Relaxed structures from a DFT study of Hf on S's site in free-standing monolayer 2H-MoS2

They can include metastable forms and reference structures, such as a clean host or a free molecule. Learned potentials proposed many of the starting structures, and made any amorphous part.

A slab (HfMo36S71), relaxed in HSE06:
108
Lattice="18.902 0 0 -9.451 16.3696 0 0 0 19" pbc="T T F"
S 0.001 1.816 7.73
S 15.668 1.775 7.841
S -1.575 4.633 7.842
S -7.798 15.413 7.842
S 7.799 15.405 7.841
S 3.21 1.79 7.867
S 1.583 4.608 7.867
S 0.005 7.318 7.948
S -4.683 15.438 7.948
S 6.312 1.823 7.984
S 9.449 1.82 8.007
S 12.584 1.822 7.982
S 4.735 4.549 7.975
S 7.878 4.546 8.009
S 11.019 4.546 8.006
S 14.163 4.549 7.965
S -3.162 7.285 7.974
S 3.162 7.279 7.984
S 6.303 7.273 8.009
S 9.449 7.271 8.014
S 12.596 7.274 8.002
S -4.728 9.999 8
S -1.576 10.013 7.989
S 1.581 10.012 7.993
S 4.728 9.997 8.007
S 7.874 9.994 8.006
S 11.025 9.995 8.003
S -6.295 12.713 7.974
S -3.14 12.722 7.989
S 0.002 12.73 7.999
S 3.144 12.72 7.995
S 6.298 12.711 7.982
S 9.448 12.715 7.965
S 4.683 15.432 7.951
S -1.562 15.456 7.993
S 1.564 15.455 7.995
Mo 1.553 2.712 9.319
Mo 17.318 2.721 9.268
Mo 9.443 16.361 9.268
Mo 3.154 0.001 9.433
Mo 0.005 5.454 9.433
Mo 6.301 16.367 9.427
Mo 12.602 -0.001 9.525
Mo 4.701 2.721 9.5
Mo 14.2 2.721 9.492
Mo -3.136 5.437 9.485
Mo 3.135 5.434 9.5
Mo 6.294 5.449 9.549
Mo 12.607 5.45 9.542
Mo -4.723 8.178 9.543
Mo -1.575 8.181 9.519
Mo 1.576 8.182 9.524
Mo -6.303 10.914 9.544
Mo -3.15 10.91 9.543
Mo 0.001 10.91 9.544
Mo 3.152 10.91 9.55
Mo 9.451 10.917 9.542
Mo -4.726 13.638 9.519
Mo -1.574 13.639 9.544
Mo 1.577 13.639 9.546
Mo 4.728 13.638 9.525
Mo -7.882 13.659 9.485
Mo 7.884 13.661 9.492
Mo -3.149 16.367 9.524
Mo 0.001 16.368 9.55
Mo 7.87 2.725 9.552
Mo 11.03 2.726 9.551
Mo 9.45 5.453 9.561
Mo 4.723 8.176 9.552
Mo 7.875 8.181 9.561
Mo 11.026 8.182 9.557
Mo 6.304 10.913 9.551
S 3.019 1.802 10.988
S 15.896 1.804 10.982
S -1.5 4.428 10.963
S 1.497 4.437 10.988
S -0.001 7.234 11.036
S -4.759 15.475 11.036
S 4.763 15.479 11.036
S -7.939 15.58 10.963
S 7.938 15.588 10.983
S 6.262 1.815 11.073
S 9.451 1.816 11.099
S 12.642 1.819 11.07
S 4.691 4.524 11.063
S 7.865 4.54 11.103
S 11.038 4.541 11.1
S 14.213 4.527 11.052
S -3.131 7.237 11.063
S 3.13 7.239 11.073
S 6.292 7.265 11.103
S 9.452 7.273 11.109
S 12.611 7.265 11.096
S -4.725 10.001 11.091
S -1.575 9.988 11.084
S 1.573 9.99 11.089
S 4.726 10 11.099
S 7.88 10.012 11.101
S 11.026 10.012 11.096
S -3.16 12.735 11.084
S 0 12.729 11.093
S 3.161 12.736 11.09
S -6.322 12.763 11.063
S 6.323 12.762 11.07
S 9.455 12.769 11.052
S -1.585 15.461 11.089
S 1.587 15.462 11.09
Hf -0.115 1.749 11.27

A slab (HfMo36S71, charge +2), relaxed in rev-vdW-DF2:
108
Lattice="19.0201 0 0 -9.5101 16.4719 0 0 0 19" pbc="T T F"
S 0.007 1.826 7.667
S 1.596 4.663 7.733
S 7.876 15.506 7.74
S 3.237 1.796 7.766
S 15.839 1.851 7.776
S -1.603 4.57 7.792
S 4.778 4.588 7.847
S -0.01 7.343 7.849
S -7.891 15.532 7.798
S 4.73 15.549 7.835
S 6.354 1.847 7.863
S 9.517 1.84 7.879
S 12.68 1.842 7.86
S 7.94 4.585 7.88
S 11.101 4.583 7.884
S 14.263 4.583 7.87
S -3.179 7.315 7.877
S 3.185 7.332 7.862
S 6.353 7.329 7.879
S 9.52 7.324 7.892
S 12.681 7.322 7.893
S -4.763 10.061 7.898
S -1.599 10.069 7.88
S 1.582 10.071 7.868
S 4.76 10.064 7.878
S 7.933 10.062 7.885
S 11.099 10.061 7.896
S -6.358 12.803 7.888
S -3.183 12.809 7.886
S -0.011 12.812 7.876
S 3.161 12.805 7.862
S 6.34 12.792 7.859
S 9.523 12.797 7.869
S -4.747 15.546 7.86
S -1.59 15.561 7.876
S 1.573 15.561 7.865
Mo 18.965 0.007 9.242
Mo 1.596 2.785 9.205
Mo 15.881 0.01 9.349
Mo -1.523 2.689 9.293
Mo 3.16 0.012 9.382
Mo 6.326 0.014 9.436
Mo 9.507 0.007 9.443
Mo 12.682 0.007 9.421
Mo 11.108 2.75 9.448
Mo 14.294 2.739 9.416
Mo 4.747 2.765 9.406
Mo 7.929 2.754 9.447
Mo -3.149 5.465 9.427
Mo 0.01 5.455 9.361
Mo 3.165 5.471 9.403
Mo 6.346 5.496 9.442
Mo -1.589 8.227 9.439
Mo 1.587 8.23 9.427
Mo 4.759 8.232 9.446
Mo -0.005 10.978 9.443
Mo 3.169 10.98 9.439
Mo 6.345 10.982 9.447
Mo -4.775 13.735 9.449
Mo -1.595 13.732 9.447
Mo 1.584 13.73 9.436
Mo 4.757 13.726 9.418
Mo 7.933 13.744 9.408
Mo 11.073 13.745 9.438
Mo 9.518 5.493 9.458
Mo 12.688 5.488 9.455
Mo 7.931 8.237 9.458
Mo 11.1 8.234 9.467
Mo 14.269 8.225 9.464
Mo -3.177 10.981 9.459
Mo 9.51 10.983 9.458
Mo 12.673 10.983 9.469
S 15.957 1.809 10.928
S -1.51 4.467 10.933
S 1.525 4.474 10.936
S 7.952 15.649 10.935
S 3.095 1.839 10.977
S 6.32 1.849 10.996
S 9.517 1.834 11.014
S 12.712 1.827 10.998
S 4.745 4.58 10.987
S 7.926 4.578 11.02
S 11.106 4.571 11.025
S 14.292 4.555 11.001
S -3.151 7.289 11.013
S 0.003 7.273 10.969
S 3.16 7.293 10.992
S 6.339 7.32 11.02
S 9.513 7.319 11.033
S 12.688 7.311 11.034
S -4.754 10.061 11.032
S -1.583 10.056 11.015
S 1.584 10.056 11.006
S 4.753 10.068 11.012
S 7.922 10.07 11.025
S 11.09 10.068 11.037
S -6.365 12.833 11.019
S -3.182 12.821 11.019
S 0 12.814 11.008
S 3.176 12.82 11
S 6.349 12.836 10.992
S 9.493 12.83 11.004
S -4.786 15.582 10.991
S -1.597 15.569 11.01
S 1.594 15.563 11.001
S 4.791 15.578 10.956
S -7.992 15.675 11.001
Hf 0.572 1.602 11.333

A slab (HfMo36S71, charge +1, net moment 1 μB), relaxed in rev-vdW-DF2:
108
Lattice="19.0201 0 0 -9.5101 16.4719 0 0 0 19" pbc="T T F"
S 0.001 1.829 7.693
S 3.24 1.798 7.786
S 15.837 1.838 7.824
S -1.598 4.583 7.824
S 1.588 4.664 7.764
S -7.862 15.513 7.786
S 7.85 15.51 7.765
S 6.352 1.844 7.906
S 9.515 1.837 7.925
S 12.68 1.84 7.908
S 4.773 4.579 7.884
S 7.936 4.578 7.922
S 11.1 4.577 7.928
S 14.263 4.577 7.906
S -3.178 7.316 7.907
S 3.183 7.335 7.89
S 6.349 7.322 7.915
S 9.517 7.317 7.928
S 12.681 7.316 7.928
S -0.009 7.354 7.874
S -4.759 10.059 7.926
S -1.595 10.074 7.911
S 1.583 10.077 7.902
S 4.758 10.065 7.911
S 7.929 10.058 7.915
S 11.099 10.055 7.922
S -6.346 12.795 7.906
S -3.174 12.807 7.915
S -0.008 12.816 7.914
S 3.16 12.808 7.902
S 6.334 12.794 7.89
S 9.516 12.794 7.885
S -4.732 15.544 7.884
S 4.722 15.548 7.874
S -1.583 15.562 7.915
S 1.573 15.562 7.911
Mo 1.597 2.769 9.229
Mo 9.495 16.451 9.23
Mo -1.521 2.709 9.337
Mo 3.159 0.007 9.392
Mo 15.863 0.005 9.389
Mo 4.734 2.752 9.443
Mo 0.003 5.476 9.389
Mo 3.16 5.477 9.427
Mo 7.932 13.742 9.428
Mo 11.078 13.742 9.443
Mo 6.331 0.009 9.471
Mo 9.508 0.004 9.488
Mo 12.682 0.004 9.467
Mo 7.924 2.75 9.491
Mo 11.106 2.747 9.493
Mo 14.296 2.739 9.457
Mo -3.15 5.467 9.457
Mo 6.34 5.49 9.479
Mo 9.515 5.489 9.498
Mo 12.69 5.485 9.493
Mo -4.751 8.226 9.493
Mo -1.588 8.232 9.467
Mo 1.585 8.235 9.455
Mo 4.755 8.232 9.477
Mo 7.928 8.234 9.491
Mo 11.098 8.232 9.498
Mo -3.175 10.981 9.488
Mo -0.004 10.981 9.478
Mo 3.169 10.982 9.475
Mo 6.343 10.983 9.477
Mo 9.511 10.982 9.48
Mo 12.676 10.98 9.491
Mo -4.768 13.73 9.471
Mo -1.593 13.731 9.484
Mo 1.583 13.73 9.478
Mo 4.756 13.727 9.456
S 1.523 4.479 10.942
S 7.977 15.659 10.942
S 3.05 1.828 10.996
S 6.308 1.841 11.034
S 12.716 1.828 11.041
S 15.966 1.81 10.972
S -1.51 4.486 10.972
S 4.729 4.574 11.018
S 14.297 4.557 11.037
S -3.15 7.291 11.041
S 0.004 7.284 11
S 3.155 7.292 11.02
S -1.584 10.057 11.046
S 1.584 10.056 11.038
S 4.754 10.067 11.044
S -6.366 12.834 11.035
S -3.184 12.82 11.049
S -0.002 12.813 11.047
S 3.178 12.817 11.038
S 6.357 12.838 11.021
S 9.499 12.835 11.018
S -4.794 15.579 11.01
S -1.599 15.565 11.049
S 1.594 15.56 11.046
S 4.788 15.572 11
S -7.983 15.663 10.996
S 9.513 1.832 11.058
S 7.919 4.577 11.06
S 11.106 4.572 11.065
S 6.334 7.318 11.051
S 9.511 7.32 11.066
S 12.689 7.313 11.065
S -4.755 10.063 11.059
S 7.924 10.073 11.052
S 11.091 10.071 11.06
Hf 0.444 1.576 11.307

A slab (HfMo36S71), relaxed in rev-vdW-DF2:
108
Lattice="19.0201 0 0 -9.5101 16.4719 0 0 0 19" pbc="T T F"
S 0.001 1.831 7.714
S 3.238 1.798 7.838
S 15.778 1.794 7.832
S -1.589 4.656 7.832
S 1.591 4.651 7.838
S -7.857 15.513 7.832
S 7.858 15.512 7.833
S 0.001 7.368 7.935
S -4.714 15.534 7.935
S 4.714 15.532 7.935
S 6.354 1.836 7.967
S 9.509 1.834 7.993
S 12.664 1.835 7.966
S 4.764 4.581 7.956
S 7.928 4.578 7.994
S 11.09 4.578 7.993
S 14.255 4.581 7.952
S -3.182 7.332 7.965
S 3.182 7.331 7.968
S 6.343 7.323 7.995
S 9.509 7.321 8.002
S 12.676 7.323 7.992
S -4.758 10.065 7.991
S -1.588 10.078 7.979
S 1.589 10.078 7.98
S 4.758 10.064 7.994
S 7.925 10.061 7.994
S 11.094 10.062 7.993
S -6.337 12.795 7.965
S -3.161 12.803 7.979
S 0.001 12.812 7.986
S 3.162 12.802 7.98
S 6.337 12.795 7.967
S 9.509 12.8 7.953
S -1.573 15.554 7.98
S 1.573 15.554 7.98
Mo -0.001 0.007 9.289
Mo -1.581 2.741 9.288
Mo 1.574 2.74 9.3
Mo 3.169 0.001 9.436
Mo 15.851 0.001 9.434
Mo 0.001 5.489 9.436
Mo 6.34 0.001 9.53
Mo 12.68 0.001 9.529
Mo 4.729 2.738 9.499
Mo 14.291 2.738 9.496
Mo -3.151 5.472 9.495
Mo 3.151 5.471 9.5
Mo 12.688 5.486 9.55
Mo -1.586 8.235 9.528
Mo 1.586 8.235 9.53
Mo -4.756 13.726 9.528
Mo 4.756 13.726 9.53
Mo -7.932 13.752 9.495
Mo 7.932 13.753 9.497
Mo 9.51 0.001 9.556
Mo 7.919 2.745 9.557
Mo 11.101 2.746 9.556
Mo 6.332 5.486 9.553
Mo 9.51 5.49 9.567
Mo -4.752 8.231 9.555
Mo 4.752 8.231 9.558
Mo 7.924 8.236 9.568
Mo 11.096 8.236 9.567
Mo -6.343 10.986 9.555
Mo -3.17 10.981 9.554
Mo 0 10.98 9.552
Mo 3.171 10.981 9.557
Mo 6.343 10.986 9.558
Mo 9.51 10.99 9.551
Mo -1.586 13.727 9.552
Mo 1.586 13.727 9.553
S 3.031 1.818 11.006
S 15.991 1.819 11.003
S -1.507 4.46 11
S 1.505 4.461 11.007
S -7.986 15.682 11
S 7.986 15.685 11.005
S 6.298 1.831 11.096
S 9.51 1.83 11.124
S 12.723 1.832 11.095
S 4.718 4.554 11.084
S 7.913 4.571 11.128
S 11.108 4.572 11.127
S 14.303 4.554 11.08
S -3.15 7.283 11.094
S -0.001 7.279 11.062
S 3.149 7.284 11.097
S 6.331 7.312 11.129
S 9.511 7.321 11.137
S 12.69 7.312 11.126
S -4.755 10.066 11.123
S -1.584 10.053 11.115
S 1.583 10.054 11.116
S 4.755 10.066 11.125
S 7.928 10.079 11.128
S 11.093 10.079 11.126
S -6.362 12.847 11.094
S -3.18 12.819 11.114
S 0 12.812 11.12
S 3.18 12.819 11.116
S 6.363 12.848 11.096
S 9.511 12.855 11.081
S -4.791 15.577 11.062
S -1.596 15.562 11.115
S 1.597 15.562 11.115
S 4.792 15.579 11.061
Hf -0.024 1.82 11.286

A slab (HfMo36S71, charge -1, net moment 1 μB), relaxed in r2SCAN+rVV10:
108
Lattice="19.0338 0 0 -9.5169 16.4837 0 0 0 19" pbc="T T F"
S 0.002 1.83 7.731
S 15.772 1.785 7.836
S -1.577 4.673 7.838
S -7.843 15.524 7.838
S 7.852 15.509 7.836
S 3.218 1.814 7.885
S 1.598 4.622 7.885
S 6.354 1.838 7.999
S 9.512 1.834 8.023
S 12.669 1.834 7.99
S 4.766 4.58 7.992
S 7.933 4.578 8.026
S 11.096 4.579 8.02
S 14.261 4.58 7.968
S -3.181 7.341 7.98
S 3.185 7.326 7.999
S 6.348 7.323 8.026
S 9.514 7.321 8.029
S 12.685 7.325 8.013
S 0.009 7.371 7.958
S -4.759 10.071 8.009
S -1.583 10.084 8.001
S 1.595 10.083 8.008
S 4.762 10.064 8.023
S 7.93 10.062 8.02
S 11.103 10.065 8.013
S -6.334 12.8 7.979
S -3.159 12.813 8.001
S 0.003 12.819 8.013
S 3.167 12.808 8.009
S 6.341 12.797 7.991
S 9.512 12.804 7.969
S -4.712 15.549 7.957
S 4.716 15.54 7.961
S -1.571 15.565 8.008
S 1.576 15.565 8.009
Mo 17.429 2.742 9.258
Mo 9.505 16.468 9.261
Mo 3.181 0.008 9.448
Mo 15.871 -0.001 9.436
Mo 1.546 2.721 9.356
Mo 0.015 5.492 9.448
Mo 6.345 0 9.543
Mo 12.692 0.003 9.541
Mo 4.728 2.737 9.521
Mo 14.298 2.737 9.499
Mo -3.153 5.476 9.49
Mo 3.151 5.469 9.521
Mo -1.585 8.238 9.534
Mo 1.589 8.238 9.544
Mo -4.759 13.735 9.533
Mo 4.766 13.733 9.542
Mo -7.934 13.758 9.491
Mo 7.935 13.759 9.501
Mo 9.52 -0.001 9.571
Mo 7.921 2.746 9.574
Mo 11.109 2.745 9.57
Mo 6.338 5.487 9.571
Mo 9.518 5.491 9.582
Mo 12.7 5.487 9.556
Mo -4.753 8.235 9.558
Mo 4.756 8.23 9.574
Mo 7.931 8.239 9.582
Mo 11.104 8.239 9.575
Mo -6.345 10.993 9.558
Mo -3.169 10.987 9.56
Mo 0.002 10.986 9.563
Mo 3.177 10.987 9.571
Mo 6.349 10.991 9.571
Mo 9.519 10.996 9.556
Mo -1.585 13.735 9.563
Mo 1.589 13.735 9.567
S 3.04 1.814 11.015
S 16.019 1.819 11.008
S -1.506 4.452 10.967
S 1.508 4.467 11.017
S -7.997 15.694 10.968
S 8.002 15.706 11.01
S 6.303 1.828 11.101
S 9.516 1.83 11.125
S 12.735 1.834 11.091
S 4.719 4.553 11.09
S 7.922 4.572 11.131
S 11.121 4.576 11.124
S 14.319 4.556 11.066
S -3.15 7.284 11.081
S -0.002 7.283 11.059
S 3.151 7.287 11.101
S 6.338 7.317 11.131
S 9.52 7.325 11.135
S 12.704 7.315 11.117
S -4.758 10.071 11.112
S -1.584 10.056 11.107
S 1.586 10.06 11.115
S 4.76 10.069 11.125
S 7.94 10.085 11.124
S 11.104 10.087 11.117
S -3.183 12.826 11.107
S 0 12.818 11.118
S 3.188 12.827 11.115
S -6.367 12.855 11.081
S 6.372 12.854 11.093
S 9.522 12.865 11.066
S -4.794 15.583 11.059
S -1.595 15.569 11.115
S 1.603 15.574 11.115
S 4.802 15.59 11.055
Hf -0.24 1.698 11.269

A slab (HfMo36S71, charge -1, net moment 1 μB), relaxed in rev-vdW-DF2:
108
Lattice="19.0201 0 0 -9.5101 16.4719 0 0 0 19" pbc="T T F"
S -0.001 1.827 7.709
S 3.209 1.816 7.845
S 15.768 1.785 7.792
S 1.594 4.613 7.845
S -1.578 4.661 7.8
S -7.843 15.515 7.798
S 7.844 15.503 7.794
S 6.348 1.836 7.948
S 12.659 1.831 7.933
S 4.762 4.577 7.939
S 14.254 4.57 7.922
S -3.179 7.331 7.933
S 3.181 7.32 7.947
S 0.008 7.363 7.909
S -1.584 10.076 7.948
S -6.332 12.794 7.932
S -3.158 12.803 7.948
S 6.333 12.79 7.933
S 9.505 12.799 7.919
S -4.712 15.538 7.909
S 4.713 15.53 7.909
S 9.508 1.832 7.966
S 7.927 4.576 7.969
S 11.092 4.577 7.965
S 6.344 7.317 7.97
S 9.509 7.317 7.971
S 12.678 7.324 7.958
S -4.754 10.064 7.957
S 1.592 10.076 7.955
S 4.758 10.058 7.966
S 7.927 10.059 7.965
S 11.099 10.058 7.958
S -0.001 12.808 7.957
S 3.163 12.805 7.954
S 1.578 15.55 7.953
S -1.57 15.554 7.955
Mo 17.412 2.739 9.248
Mo 9.497 16.449 9.245
Mo 1.545 2.72 9.332
Mo 3.179 0.007 9.418
Mo 15.863 0.009 9.41
Mo 0.013 5.492 9.418
Mo 9.515 -0.002 9.528
Mo 12.682 0.007 9.501
Mo 4.726 2.738 9.485
Mo 7.919 2.743 9.532
Mo 11.102 2.743 9.527
Mo 14.284 2.718 9.457
Mo -3.148 5.47 9.461
Mo 3.152 5.465 9.485
Mo 6.333 5.483 9.53
Mo 9.512 5.49 9.538
Mo 12.691 5.491 9.514
Mo -4.75 8.231 9.521
Mo -1.585 8.234 9.497
Mo 1.587 8.234 9.505
Mo 4.752 8.226 9.532
Mo 7.927 8.234 9.538
Mo 11.096 8.233 9.534
Mo -6.338 10.984 9.52
Mo -3.167 10.981 9.521
Mo 0.001 10.979 9.524
Mo 3.173 10.983 9.528
Mo 6.344 10.984 9.526
Mo 9.519 10.988 9.515
Mo -4.754 13.723 9.497
Mo -1.584 13.724 9.524
Mo 1.581 13.721 9.525
Mo 4.763 13.723 9.501
Mo 7.92 13.747 9.456
Mo -7.929 13.751 9.461
Mo -3.169 16.47 9.505
S 3.043 1.815 10.998
S 16.03 1.808 11.024
S -1.508 4.459 10.956
S 1.511 4.47 10.998
S 14.306 4.544 11.042
S -0.002 7.284 11.038
S 9.509 12.857 11.043
S -4.786 15.57 11.037
S 4.794 15.577 11.032
S -7.986 15.679 10.956
S 7.996 15.715 11.019
S 6.302 1.827 11.074
S 9.513 1.828 11.096
S 12.72 1.83 11.069
S 4.721 4.553 11.067
S 7.918 4.57 11.102
S 11.114 4.574 11.093
S -3.15 7.28 11.059
S 3.15 7.285 11.074
S 6.335 7.313 11.101
S 9.513 7.32 11.107
S 12.694 7.313 11.093
S -4.753 10.064 11.088
S -1.585 10.052 11.084
S 1.586 10.055 11.087
S 4.757 10.065 11.096
S 7.935 10.08 11.092
S 11.097 10.078 11.093
S -6.362 12.845 11.058
S -3.179 12.815 11.084
S -0.003 12.807 11.095
S 3.184 12.82 11.086
S 6.365 12.843 11.066
S -1.592 15.559 11.087
S 1.602 15.56 11.086
Hf -0.269 1.665 11.292
